Relaxed structures: amorphous SiO2/HfO2 with an oxide layer of 50% Gd and 50% Po

Each slab has the added oxide between SiO2 below and HfO2 above. Learned potentials melted, quenched and relaxed it. DFT then relaxed only its middle, for up to 12 steps.

A slab (Gd4Hf24O110Po4Si24), relaxed in r2SCAN:
166
Lattice="10.5 0 0 0 10.5 0 0 0 29" pbc="T T F"
O 6.88 1.986 5.046
O 9.453 3.037 5.036
O 0.9 5.006 5.139
O 8.8 5.603 5.26
O 7.811 8.13 5.281
O 8.746 0.333 5.419
O 3.539 5.602 5.437
O 6.226 5.941 5.539
Si 8.409 1.913 5.622
O 1.839 7.519 5.65
O 4.389 0.881 5.698
O 4.967 3.49 5.745
Si 9.922 4.499 5.656
Si 2.026 5.938 5.903
Si 7.684 6.596 5.882
Si 5.539 1.998 5.969
O 10.185 8.838 5.968
Si 8.664 9.329 6.029
O 2.057 10.131 5.95
Si 4.941 5.082 6.056
Si 1.22 8.806 6.393
Si 3.386 0.126 6.74
O 8.416 2.32 7.193
O 10.035 4.465 7.285
O 3.985 9.291 7.426
O 5.978 1.661 7.515
O 1.813 5.718 7.504
O 7.998 6.759 7.497
O 8.048 9.364 7.549
O 4.933 5.23 7.659
O 3.024 1.074 7.983
O 1.264 8.725 8.014
O 1.68 3.224 8.082
Si 0.859 4.606 8.199
O 5.887 7.891 8.208
Si 7.259 2.281 8.308
Si 7.469 8.053 8.349
Si 4.512 8.521 8.727
Si 2.751 2.355 8.907
O 6.711 3.703 8.882
Si 5.223 4.412 9.067
O 4.077 3.218 9.232
O 3.278 7.753 9.423
O 7.755 1.384 9.507
Si 1.769 8.422 9.518
O 0.338 4.907 9.688
O 7.724 8.168 9.925
O 5.247 9.4 9.985
O 1.981 1.835 10.241
O 10.057 0.349 10.275
O 0.862 7.377 10.341
O 5.237 5.311 10.389
O 1.874 9.754 10.426
Si 8.569 0.849 10.773
Si 6.615 9.019 10.814
Si 1.074 0.613 10.857
Si 0.896 5.84 10.893
O 2.303 5.346 11.391
O 7.52 10.233 11.374
O 8.91 2.02 11.824
O 6.092 7.98 11.974
O 10.302 5.831 12.11
Gd 4.143 6.08 12.147
Po 8.611 4.618 12.213
O 1.014 0.975 12.425
O 7.948 6.345 13.131
O 5.169 1.793 13.232
O 2.837 7.759 13.289
Po 3.173 2.606 13.357
Si 6.749 7.413 13.394
Hf 9.884 1.469 13.605
O 9.749 9.902 13.628
O 4.027 4.37 13.678
O 8.958 3.681 13.837
Gd 0.519 7.96 13.875
O 0.956 3.303 13.967
O 5.471 6.637 14.036
O 7.818 1.005 14.143
O 7.161 8.666 14.253
Si 6.278 1.56 14.451
Po 3.865 8.79 14.726
O 0.152 5.927 15.066
Si 0.611 4.357 15.244
O 2.02 9.533 15.224
O 6.492 2.936 15.305
Hf 8.43 9.708 15.333
O 2.913 1.941 15.36
O 5.559 0.478 15.454
O 10.382 1.004 15.6
Gd 5.792 5.013 15.707
O 9.954 8.348 15.66
O 2.12 4.434 15.973
O 3.595 7.405 16.13
O 10.138 3.6 16.304
Si 2.986 3.189 16.497
O 7.92 5.576 16.503
Hf 1.553 0.488 16.784
O 7.969 0.539 16.811
O 4.494 3.506 16.852
Hf 9.42 6.84 16.903
O 7.849 8.319 16.902
Hf 9.272 2.013 17.138
Gd 5.862 1.549 17.374
O 3.341 10.034 17.604
O 2.265 2.384 17.722
O 1.02 6.595 17.749
Hf 2.46 7.947 17.711
O 0.966 9.351 17.794
O 5.806 5.696 17.886
O 7.625 2.84 18.041
O 0.125 1.109 18.169
Hf 7.554 4.747 18.435
O 9.41 5.253 18.677
O 5.95 10.137 18.697
Hf 7.634 8.874 18.81
O 9.368 7.72 18.88
O 3.764 7.557 19.101
O 4.314 1.614 19.365
O 8.776 10.29 19.535
Hf 0.181 9.958 19.61
Po 4.13 10.094 19.592
Hf 2.701 2.92 19.723
O 3.866 4.454 19.651
Hf 5.036 6.058 19.695
Hf 0.319 6.232 19.654
O 1.321 4.483 20.113
O 6.541 7.778 20.07
O 1.205 8.092 20.117
O 1.67 0.894 20.165
O 6.653 4.773 20.171
O 0.031 2.755 21.769
O 5.282 2.759 21.777
O 0.03 6.258 21.769
O 5.282 6.26 21.776
O 0.032 9.759 21.773
O 5.283 9.762 21.777
O 2.562 2.761 21.964
O 7.811 2.762 21.971
O 2.561 6.259 21.969
O 7.811 6.263 21.976
O 2.562 9.758 21.968
O 7.812 9.764 21.971
Hf 1.447 1.009 22.25
Hf 6.696 1.012 22.26
Hf 1.449 4.508 22.251
Hf 6.699 4.512 22.261
Hf 1.449 8.009 22.253
Hf 6.7 8.013 22.259
Hf 4.033 2.759 23.36
Hf 9.287 2.759 23.358
Hf 4.035 6.258 23.361
Hf 9.289 6.259 23.36
Hf 4.035 9.759 23.36
Hf 9.286 9.761 23.36
O 0.084 1.01 23.729
O 5.332 1.009 23.737
O 0.085 4.507 23.726
O 5.333 4.511 23.735
O 0.085 8.005 23.728
O 5.333 8.009 23.732
O 2.89 1.012 23.776
O 8.141 1.013 23.785
O 2.89 4.509 23.781
O 8.143 4.51 23.787
O 2.89 8.01 23.782
O 8.143 8.015 23.786

A slab (Gd4Hf24O110Po4Si24), relaxed in r2SCAN:
166
Lattice="10.5 0 0 0 10.5 0 0 0 30" pbc="T T F"
O 8.882 0.385 5.273
O 0.942 1.291 5.366
O 3.593 0.827 5.5
O 0.524 9.231 5.495
O 6.196 0.616 5.585
O 0.556 6.672 5.727
Si 10.387 0.167 5.853
O 2.601 3.229 6.008
Si 7.65 1.052 6.118
Si 2.325 1.642 6.109
O 7.774 2.646 6.066
O 9.667 4.363 6.224
O 2.803 8.039 6.232
Si 1.197 8.036 6.348
O 5.389 7.23 6.415
Si 4.857 0.524 6.483
O 7.023 5.058 6.488
Si 8.195 3.984 6.845
O 4.294 5.002 6.819
Si 0.125 5.529 6.793
Si 5.708 5.776 7.076
Si 4.173 8.086 7.092
Si 2.924 4.26 7.223
O 4.696 9.592 7.185
O 10.269 0.291 7.463
O 1.544 5.079 7.453
O 7.701 0.554 7.67
O 2.305 1.253 7.712
O 4.858 1.587 7.741
O 9.619 6.216 7.887
O 0.794 8.129 7.945
O 8.339 3.732 8.441
O 8.791 8.791 8.367
Si 8.999 10.402 8.373
Si 3.509 1.893 8.618
O 3.242 3.494 8.628
O 3.883 7.493 8.586
Si 9.894 7.629 8.624
O 5.988 5.991 8.664
Si 4.869 6.689 9.627
O 9.216 0.373 9.913
Si 8.315 3.702 10.057
O 3.448 1.354 10.16
O 10.267 7.57 10.171
O 9.832 3.255 10.415
O 3.861 5.661 10.402
O 1.053 5.088 10.57
O 7.802 5.107 10.716
O 7.128 2.747 10.801
O 5.409 7.59 10.827
O 7.803 8.403 10.753
O 1.107 0.363 10.912
Po 2.123 6.685 10.988
Si 9.251 8.06 11.345
Si 10.021 0.346 11.361
Si 2.321 1.305 11.37
Si 0.48 3.794 11.423
O 1.77 2.805 11.598
Si 6.485 8.458 11.701
Po 6.195 4.25 11.896
O 9.871 9.353 12.027
O 5.943 9.903 11.981
O 9.232 6.74 12.229
O 9.644 1.426 12.458
O 2.98 0.722 12.779
O 10.409 4.185 12.864
O 2.139 6.476 12.895
O 6.953 7.625 13.068
O 5.843 2.9 13.448
Si 8.117 6.493 13.367
Gd 5.327 0.73 13.528
O 7.335 5.043 13.459
O 3.74 9.139 14.012
O 4.838 6.11 14.281
Si 2.689 10.412 14.302
Po 9.117 2.516 14.354
Gd 0.899 5.379 14.415
O 9.138 6.441 14.58
O 1.198 10.129 14.663
O 6.438 10.085 14.913
O 8.906 0.715 15.304
O 3.568 0.865 15.311
Po 4.752 7.806 15.282
O 0.264 3.015 15.392
Gd 5.89 4.412 15.497
O 2.502 4.571 15.813
O 8.62 8.865 15.822
O 7.633 3.037 15.858
Si 7.701 10.187 15.891
O 3.013 7.19 16.115
O 6.974 6.18 16.311
O 0.072 5.612 16.415
Hf 8.959 6.947 16.547
Gd 0.166 10.024 16.675
Si 3.137 5.686 16.821
O 4.697 5.449 17.214
O 5.428 2.222 17.332
Hf 0.751 3.899 17.265
O 7.211 0.175 17.376
Hf 3.822 1.05 17.404
O 10.161 8.104 17.735
O 4.722 9.808 17.65
Hf 7.527 2.333 17.795
O 2.28 2.516 17.847
O 9.391 3.443 17.831
O 2.049 10.22 17.888
O 9.527 0.894 18.017
O 2.118 5.593 18.069
O 7.487 7.979 18.128
O 8.748 5.942 18.234
Hf 6.497 6.104 18.369
O 6.957 4.141 18.588
Hf 6.128 9.259 18.896
O 5.309 7.506 19.303
O 0.671 3.939 19.531
Hf 9.174 7.754 19.537
Hf 9.042 4.465 19.583
O 3.544 0.931 19.76
Hf 1.996 9.775 19.809
Hf 9.514 0.617 19.925
Hf 2.214 2.607 19.873
O 0.037 9.296 19.94
O 8.143 2.341 19.956
Hf 1.882 5.952 20.017
O 2.661 7.833 20.026
O 3.27 4.348 20.141
O 10.425 6.267 20.09
O 7.876 9.66 20.08
O 7.65 6.161 20.195
O 0.928 1.101 20.339
O 5.405 9.606 21.003
O 5.406 2.572 21.258
O 5.286 6.043 21.421
O 8.791 4.282 21.695
Hf 4.312 7.781 21.685
O 8.808 7.88 21.735
Hf 4.408 0.848 21.829
O 8.755 0.805 21.841
O 2.961 9.68 21.811
O 2.955 2.489 21.87
Hf 4.419 4.29 21.871
O 2.858 6.112 21.869
Hf 7.302 2.577 22.114
Hf 7.301 6.081 22.113
Hf 7.302 9.578 22.117
O 6.412 0.828 22.739
O 6.413 4.329 22.732
O 6.411 7.828 22.74
O 0.387 2.568 22.77
O 0.386 6.074 22.773
O 0.386 9.572 22.782
Hf 9.824 0.826 23.486
Hf 9.826 4.327 23.473
Hf 9.824 7.827 23.482
O 3.464 0.824 23.659
Hf 2.138 2.574 23.706
O 3.466 4.328 23.658
Hf 2.139 6.075 23.708
O 3.468 7.827 23.67
Hf 2.139 9.572 23.712
O 8.61 2.576 23.833
O 8.608 6.071 23.829
O 8.607 9.572 23.839
O 1.099 4.322 24.546
O 1.099 0.827 24.555
O 1.097 7.821 24.553

A slab (Gd4Hf24O110Po4Si24), relaxed in r2SCAN:
166
Lattice="10.5 0 0 0 10.5 0 0 0 29" pbc="T T F"
O 8.595 2.858 5.023
O 0.786 3.398 5.199
O 10.207 0.818 5.287
O 5.875 2.416 5.344
O 2.65 5.409 5.362
O 3.262 2.797 5.498
Si 10.053 2.413 5.625
O 3.583 8.041 5.571
O 1.741 9.798 5.563
O 4.184 0.282 5.783
Si 7.246 3.088 5.924
Si 2.167 3.931 5.902
Si 4.482 1.883 6.028
O 9.866 8.601 5.981
O 5.073 6.066 6.135
Si 0.245 10.005 6.097
O 7.181 4.684 6.207
Si 3.532 6.531 6.175
O 7.477 7.368 6.173
Si 3.209 9.513 6.159
Si 6.567 6.095 6.71
Si 8.673 8.107 7.005
O 10.048 2.59 7.235
O 7.49 2.323 7.333
O 2.063 4.099 7.537
O 4.572 2.184 7.618
O 2.935 6.519 7.696
O 0.291 10.341 7.688
O 3.147 9.309 7.761
O 8.343 9.506 7.8
Si 8.811 2.454 8.255
O 6.499 6.269 8.331
O 8.938 7.068 8.274
Si 2.335 5.307 8.608
Si 9.527 10.202 8.697
Si 4.771 1.637 9.127
O 9.012 1.143 9.18
O 4.703 0.038 9.274
O 8.787 3.665 9.309
Si 7.663 6.811 9.3
Si 3.349 9.627 9.326
O 3.473 4.922 9.728
O 1.281 5.646 9.819
O 6.179 2.009 9.89
O 3.532 2.214 9.991
O 2.057 10.294 9.966
O 9.871 9.433 10.079
O 7.543 8.169 10.218
O 3.733 8.359 10.279
O 7.736 5.714 10.448
Si 8.396 4.294 10.725
Si 2.498 5.304 11.093
Si 8.869 8.553 11.063
O 9.801 7.295 11.383
Si 6.413 2.158 11.498
Si 3.43 2.409 11.579
O 7.344 3.482 11.644
O 9.631 4.597 11.712
O 3.629 6.315 11.844
Si 3.671 7.923 11.831
Gd 0.991 10.267 11.78
O 2.733 3.836 11.919
O 4.956 2.345 12.169
O 7.254 1.042 12.303
O 2.467 1.348 12.349
O 1.327 5.769 12.294
Si 10.266 6.02 12.266
O 8.727 9.48 12.349
O 2.245 8.511 12.545
O 9.96 1.285 12.631
O 4.812 8.48 12.802
Si 8.59 0.469 13.055
O 9.629 6.259 13.743
Po 1.053 2.723 13.8
Si 1.904 8.638 14.229
O 0.475 9.39 14.204
Po 8.084 4.644 14.274
O 9.978 3.812 14.536
Hf 4.997 9.477 14.544
O 8.54 0.316 14.648
O 5.455 0.839 14.62
O 5.47 4.12 14.629
Po 3.841 5.376 14.708
O 2.988 9.703 14.772
O 2.135 4.292 14.912
O 2.042 7.187 14.909
O 6.613 8.537 15.151
O 1.204 1.45 15.334
O 7.767 2.913 15.385
Gd 0.36 5.807 15.694
Hf 5.83 2.368 15.779
Hf 10.177 10.491 15.906
O 8.455 5.364 16.069
O 4.017 2.683 16.526
O 4.686 9.398 16.638
O 3.972 5.592 16.703
Hf 7.109 9.533 16.752
Gd 2.976 0.55 16.939
O 9.028 9.229 16.89
O 1.119 9.684 17.074
O 9.59 1.549 17.242
O 0.063 4.156 17.247
O 6.5 0.938 17.265
Hf 8.632 3.459 17.257
O 6.423 3.51 17.558
O 0.745 6.788 17.672
Gd 4.502 7.569 17.948
Hf 4.463 3.911 18.167
O 6.636 8.366 18.272
O 1.593 1.254 18.61
O 8.725 5.137 18.718
Hf 0.955 8.581 18.812
O 4.252 1.782 18.906
O 5.365 5.65 18.866
O 2.836 8.484 18.932
Po 0.327 5.241 19.068
Hf 6.44 1.501 19.24
O 8.216 2.644 19.153
O 2.758 3.992 19.208
O 8.162 0.104 19.349
Hf 9.883 1.326 19.255
Hf 7.023 5.052 19.791
Hf 2.515 2.206 19.969
O 0.18 10.121 20.048
O 0.364 2.978 20.124
O 5.769 3.366 20.114
O 0.108 7.111 20.105
Hf 7.376 8.875 20.055
O 5.827 10.23 20.165
O 7.07 6.895 20.406
O 3.925 1.575 21.742
O 9.176 1.581 21.736
O 3.921 5.079 21.74
O 9.17 5.081 21.737
O 3.924 8.579 21.743
O 9.173 8.573 21.74
O 1.201 1.574 21.938
O 6.453 1.575 21.929
O 1.199 5.076 21.943
O 6.449 5.075 21.93
O 1.201 8.569 21.941
O 6.45 8.576 21.931
Hf 0.086 3.325 22.224
Hf 5.335 3.325 22.221
Hf 0.085 6.822 22.23
Hf 5.335 6.825 22.22
Hf 0.088 10.323 22.223
Hf 5.334 10.326 22.224
Hf 2.672 1.573 23.328
Hf 7.922 1.575 23.32
Hf 2.673 5.073 23.329
Hf 7.919 5.075 23.321
Hf 2.672 8.572 23.33
Hf 7.92 8.574 23.322
O 3.965 3.324 23.694
O 6.772 3.325 23.747
O 9.213 3.327 23.692
O 3.968 6.825 23.697
O 6.773 6.826 23.745
O 9.214 6.824 23.701
O 3.966 10.328 23.699
O 6.773 10.326 23.748
O 9.214 10.328 23.69
O 1.524 3.324 23.754
O 1.526 6.822 23.761
O 1.523 10.321 23.753

A slab (Gd4Hf24O110Po4Si24), relaxed in r2SCAN:
166
Lattice="10.5 0 0 0 10.5 0 0 0 29" pbc="T T F"
O 2.804 2.815 5.044
O 8.186 3.61 5.025
O 5.684 2.677 5.191
O 4.209 0.537 5.255
O 9.304 6.249 5.282
O 7.726 0.898 5.409
O 0.268 4.088 5.365
O 0.856 7.983 5.466
Si 4.201 2.12 5.617
Si 7.235 2.443 5.699
Si 9.264 4.665 5.698
O 8.827 8.846 5.708
O 6.186 9.282 5.687
O 3.549 8.567 5.774
Si 1.425 3.113 5.935
Si 9.853 7.605 6.018
Si 4.667 9.713 6.075
Si 7.643 9.903 6.101
O 0.707 1.694 6.329
Si 2.077 8.446 6.45
O 1.689 9.894 7.054
O 4.124 2.274 7.223
O 7.365 2.613 7.322
O 1.978 3.761 7.321
O 8.797 4.752 7.253
Si 0.971 0.713 7.612
O 10.065 7.369 7.644
O 2.145 7.383 7.683
O 4.688 10.034 7.664
O 7.71 10.076 7.711
Si 2.926 2.761 8.19
Si 7.881 3.848 8.239
O 10.11 0.345 8.375
O 1.993 1.491 8.619
Si 0.854 7.152 8.647
O 0.572 5.523 8.841
O 6.576 4.565 8.94
Si 4.72 9.865 9.245
Si 7.716 9.853 9.302
O 9.037 3.655 9.451
O 3.181 3.583 9.566
O 3.824 8.616 9.64
O 8.625 8.606 9.839
O 6.202 9.58 9.786
O 4.114 0.713 9.891
O 8.066 0.776 10.041
Si 10.138 4.864 9.958
O 4.359 6.082 10.001
O 1.652 7.385 10.091
Si 5.893 5.45 10.201
Po 9.913 1.453 10.326
O 6.828 6.76 10.299
Si 3.31 7.313 10.401
O 9.344 6.101 10.599
O 0.663 3.862 10.781
Si 8.259 7.324 10.829
Si 2.302 3.611 10.953
Si 3.65 1.002 11.416
O 2.428 2.09 11.492
O 6.014 4.531 11.54
O 2.841 4.757 11.925
O 3.407 7.548 12.02
O 3.009 10.178 12.069
O 9.721 1.034 12.235
O 4.981 1.514 12.152
O 8.19 7.784 12.332
O 8.435 4.238 12.778
Si 6.85 4.462 12.99
Si 3.405 8.899 13.008
O 4.898 9.08 13.59
O 6.573 2.985 13.841
Po 2.862 5.518 13.825
O 6.378 5.752 13.847
Gd 9.138 2.471 13.89
O 0.938 5.749 14.024
Gd 6.829 7.938 13.984
O 2.248 8.74 14.102
O 7.162 0.095 14.224
Po 5.454 1.287 14.152
O 0.695 2.169 14.554
O 3.096 3.782 14.696
O 8.968 8.786 15.141
Gd 0.62 9.672 15.178
Gd 10.213 5.97 15.777
O 9.015 4.056 15.875
O 8.861 1.513 16.026
O 3.7 1.716 16.028
Hf 1.886 2.654 15.971
Po 7.725 10.042 16.313
O 6.126 1.177 16.396
O 6.481 8.195 16.358
O 0.709 7.909 16.505
O 1.233 0.687 16.712
O 1.2 4.521 16.666
Si 8.867 2.855 16.927
Si 4.756 1.419 17.211
O 7.599 3.045 17.938
O 4.307 0.111 18.03
O 10.018 2.71 18.14
O 4.872 2.768 18.201
O 7.437 6.024 18.186
O 10.085 6.095 18.221
O 2.063 2.655 18.313
O 4.931 5.995 18.255
Hf 6.286 7.697 18.338
O 9.896 9.75 18.36
Hf 0.679 7.981 18.462
O 7.051 9.564 18.475
Hf 0.993 0.776 18.682
Hf 6.257 4.402 18.655
Hf 1.048 4.532 18.68
O 2.048 6.495 18.851
O 1.995 9.385 18.966
Hf 3.711 6.089 19.834
Hf 8.794 6.134 19.832
Hf 3.782 9.969 19.821
Hf 3.573 2.628 19.862
Hf 8.762 2.611 19.898
Hf 8.517 9.711 19.862
O 7.714 1.022 20.04
O 2.543 4.403 20.046
O 7.582 7.767 20.001
O 4.693 8.024 19.976
O 2.431 0.992 20.131
O 7.639 4.39 20.135
O 10.239 1.096 20.291
O 5.004 4.423 20.287
O 10.221 4.449 20.269
O 10.139 7.859 20.271
O 4.906 1.05 20.399
O 3.789 2.718 21.943
O 9.039 2.726 21.946
O 3.794 6.224 21.942
O 9.042 6.223 21.948
O 3.792 9.73 21.947
O 9.043 9.723 21.947
O 1.067 2.724 22.143
O 6.317 2.722 22.14
O 1.07 6.222 22.136
O 6.32 6.224 22.144
O 1.069 9.723 22.145
O 6.322 9.724 22.138
Hf 5.203 0.972 22.43
Hf 10.455 0.973 22.431
Hf 5.207 4.473 22.426
Hf 10.454 4.473 22.431
Hf 5.208 7.975 22.428
Hf 10.456 7.972 22.431
Hf 2.541 2.722 23.53
Hf 7.788 2.722 23.53
Hf 2.542 6.221 23.526
Hf 7.792 6.222 23.534
Hf 2.542 9.723 23.532
Hf 7.791 9.723 23.53
O 3.834 0.974 23.906
O 9.083 0.975 23.901
O 3.836 4.472 23.896
O 9.085 4.475 23.906
O 3.836 7.975 23.898
O 9.086 7.973 23.904
O 1.393 0.974 23.958
O 6.642 0.972 23.957
O 1.395 4.476 23.956
O 6.643 4.473 23.955
O 1.395 7.97 23.957
O 6.644 7.976 23.958

A slab (Gd4Hf24O110Po4Si24), relaxed in r2SCAN:
166
Lattice="10.5 0 0 0 10.5 0 0 0 29" pbc="T T F"
O 7.322 1.73 5.016
O 6.641 9.567 5.096
O 9.236 10.458 5.125
O 0.609 8.67 5.241
O 7.77 4.581 5.334
O 7.495 7.1 5.282
O 1.306 0.767 5.484
O 10.034 6.24 5.547
Si 7.697 0.242 5.568
O 2.22 6.694 5.741
O 4.83 7.526 5.683
Si 6.352 8.117 5.828
Si 0.179 10.134 5.779
Si 7.357 3.101 5.922
Si 8.454 5.959 5.924
O 3.028 2.708 5.955
O 4.219 4.967 6.044
Si 0.727 7.261 6.042
Si 3.73 6.478 6.308
O 5.844 3.1 6.54
Si 1.938 1.7 6.656
Si 4.263 3.494 6.711
O 8.655 2.882 6.851
O 7.672 0.173 7.202
O 6.643 8.289 7.41
O 0.143 10.117 7.409
O 0.671 2.4 7.457
O 8.443 6.073 7.557
O 0.541 7.594 7.642
O 2.887 0.908 7.743
O 3.634 6.554 7.905
Si 9.725 2.888 8.038
Si 7.491 9.409 8.211
O 3.903 3.24 8.303
Si 0.024 8.908 8.49
O 10.012 4.357 8.673
O 8.928 8.808 8.73
Si 3.697 1.699 8.922
Si 8.594 5.16 8.858
O 7.388 4.03 8.993
O 9.506 1.904 9.345
Si 3.954 6.929 9.431
O 5.208 1.514 9.495
O 5.579 6.985 9.529
O 6.756 9.705 9.632
O 3.177 8.286 9.85
O 0.769 9.457 9.82
O 8.286 6.268 9.985
O 2.692 1.623 10.187
Po 5.87 3.475 10.239
O 3.465 5.778 10.449
Si 6.801 6.655 10.526
Si 1.889 8.657 10.783
O 1.007 7.354 11.133
Gd 10.186 0.812 11.209
Si 6.992 9.53 11.242
O 6.371 5.369 11.426
O 7.077 7.884 11.538
O 3.523 3.584 11.638
Si 2.864 2.092 11.742
O 6.949 2.553 11.655
O 8.306 10.249 11.791
Si 3.029 5.125 11.868
O 2.229 9.639 11.954
O 5.696 9.94 12.12
O 1.45 5.102 12.17
O 1.43 1.871 12.39
Si 0.574 6.464 12.438
O 4.002 1.317 12.599
O 9.542 6.115 12.587
O 3.777 5.769 13.143
Si 5.121 0.359 13.32
Si 6.877 2.742 13.3
Gd 7.592 5.941 13.297
O 10.363 10.481 13.434
O 5.776 3.816 13.744
O 1.123 7.323 13.704
O 8.259 3.424 13.787
Gd 1.954 0.052 13.881
O 6.474 1.232 13.855
O 4.335 10.153 14.506
O 7.369 7.849 14.589
Gd 8.621 10.074 14.573
Hf 4.348 4.792 14.739
O 3.128 3.176 14.861
O 8.245 5.6 15.487
O 5.757 6.029 15.517
O 9.337 1.751 15.623
O 0.458 4.467 15.629
Hf 9.115 3.749 15.666
O 9.796 8.45 15.722
O 2.002 9.071 15.707
Po 0.935 7.317 15.763
Si 7.16 6.822 15.856
Hf 1.992 3.508 16.413
O 3.172 5.228 16.402
O 8.21 10.241 16.82
O 3.115 1.125 16.888
Po 3.769 9.652 16.942
O 7.509 7.429 17.298
O 8.302 3.359 17.474
Hf 9.205 1.384 17.634
O 0.485 2.672 17.712
Hf 9.091 8.715 17.787
O 0.03 7.22 17.878
O 5.327 3.548 17.987
O 5.102 7.028 18.034
O 5.253 0.229 18.063
O 10.419 10.307 18.108
Hf 4.112 5.4 18.327
O 2.781 3.631 18.381
Hf 4.124 1.919 18.569
O 2.613 9.42 18.597
O 7.841 1.286 19.113
O 2.6 6.318 19.104
Po 7.06 3.694 19.305
O 7.795 5.565 19.304
Hf 6.504 7.145 19.44
O 7.833 8.807 19.385
Hf 1.152 3.144 19.604
Hf 0.862 6.785 19.639
Hf 1.225 10.392 19.641
O 2.519 1.54 19.732
Hf 6.5 10.403 19.672
O 5.273 5.24 20.028
O 5.318 1.622 20.143
O 10.492 1.605 20.109
O 0.203 4.957 20.053
O 0.209 8.661 20.156
O 5.375 8.714 20.159
O 6.509 3.395 21.747
O 6.51 6.891 21.745
O 6.511 10.392 21.747
O 1.26 3.39 21.754
O 1.262 6.896 21.753
O 1.262 10.392 21.757
O 3.979 3.393 21.939
O 9.234 3.394 21.947
O 3.984 6.893 21.947
O 9.232 6.896 21.941
O 3.983 10.396 21.94
O 9.236 10.393 21.947
Hf 5.099 1.645 22.226
Hf 10.351 1.644 22.239
Hf 5.097 5.142 22.228
Hf 10.347 5.146 22.232
Hf 5.1 8.645 22.226
Hf 10.352 8.643 22.238
Hf 2.513 3.391 23.337
Hf 7.76 3.393 23.333
Hf 2.513 6.893 23.337
Hf 7.76 6.892 23.332
Hf 2.518 10.392 23.338
Hf 7.763 10.392 23.333
O 1.219 1.644 23.714
O 6.467 1.646 23.7
O 1.216 5.147 23.705
O 6.463 5.144 23.704
O 1.221 8.642 23.712
O 6.468 8.644 23.701
O 3.663 1.643 23.756
O 8.908 1.643 23.759
O 3.658 5.139 23.757
O 8.906 5.146 23.756
O 3.664 8.646 23.756
O 8.909 8.641 23.76
